Relaxed crystal structures

Mg4Ni3O8 (I4/mmm), relaxed in r2SCAN+U+rVV10:
{"group": "I4/mmm", "cell": {"a": 5.862, "c": 8.282}, "sites": [["Ni", "2a", 0, 0, 0], ["Ni", "4c", 0, 0.5, 0], ["Mg", "8f", 0.25, 0.25, 0.25], ["O", "4d", 0, 0.5, 0.25], ["O", "4e", 0, 0, 0.2286], ["O", "8h", 0.2268, 0.2268, 0]]}

Mg5Ni2O6(OH)2 (I4/mmm), relaxed in r2SCAN+U+rVV10:
{"group": "I4/mmm", "cell": {"a": 6.016, "c": 8.172}, "sites": [["Mg", "2b", 0, 0, 0.5], ["Ni", "4c", 0, 0.5, 0], ["Mg", "8f", 0.25, 0.25, 0.25], ["O", "4d", 0, 0.5, 0.25], ["O", "4e", 0, 0, 0.2369], ["O", "8h", 0.2631, 0.2631, 0], ["H", "4e", 0, 0, 0.1177]]}

Ni3O4 (Imma), relaxed in r2SCAN+U+rVV10:
{"group": "Imma", "cell": {"a": 5.736, "b": 5.889, "c": 8.026}, "sites": [["Ni", "4e", 0, 0.25, 0.1269], ["Ni", "4b", 0, 0, 0.5], ["Ni", "4d", 0.25, 0.25, 0.75], ["O", "8h", 0, 0.9712, 0.2481], ["O", "8i", 0.2702, 0.25, 0.9871]]}

Mg3NiO4 (P4/mmm), relaxed in r2SCAN+U+rVV10:
{"group": "P4/mmm", "cell": {"a": 2.966, "c": 8.368}, "sites": [["Ni", "1a", 0, 0, 0], ["Mg", "1b", 0, 0, 0.5], ["Mg", "2h", 0.5, 0.5, 0.2475], ["O", "1c", 0.5, 0.5, 0], ["O", "1d", 0.5, 0.5, 0.5], ["O", "2g", 0, 0, 0.2502]]}
